Relaxed point defects in Sr6CaHfB6O18 (R-3)

Each is one defect in a periodic cell, named by the atoms that it adds and removes. Nearby atoms may have rearranged, and its site needn't be the most stable one. Unless it was free, the lattice is the bulk crystal's, which may come from another functional.

One interstitial O atom (B6CaHfO19Sr6), relaxed in r2SCAN with the lattice free:
33
Lattice="6.2384 -3.6126 -3.1102 -6.2377 -3.6028 -3.12 -0.0081 7.211 -3.1101" pbc="T T T"
O 0.61 1.733 -7.801
B -1.565 -1.494 -7.121
B 2.113 -0.659 -7.125
B -0.492 2.06 -7.083
Sr 0.555 -3.433 -6.169
Ca -6.17 3.59 -6.193
Sr -3.106 1.027 -6.072
Sr 2.526 2.148 -6.057
O -1.186 -1.321 -5.768
O 1.745 -0.408 -5.786
O -0.541 1.679 -5.724
O 2.872 -3.899 -5.185
O -4.464 -0.799 -5.044
O 1.598 4.354 -4.948
O -4.927 2.149 -4.773
Hf 0.046 -0.036 -4.717
O 4.403 3.211 -4.75
O -4.288 -3.164 -4.56
O -0.544 5.394 -4.56
O -1.525 -4.413 -4.473
O 4.53 0.837 -4.482
O -2.956 3.496 -4.471
O 4.478 -2.553 -4.292
O 0.497 -1.685 -3.584
O 1.297 1.187 -3.607
O -1.607 0.479 -3.522
Sr -2.343 -2.285 -3.365
Sr -0.619 3.194 -3.422
Sr 3.065 -0.839 -3.27
B -2.25 0.393 -2.332
B 1.62 1.495 -2.262
B 0.537 -2.114 -2.247
O -0.507 1.815 -1.332
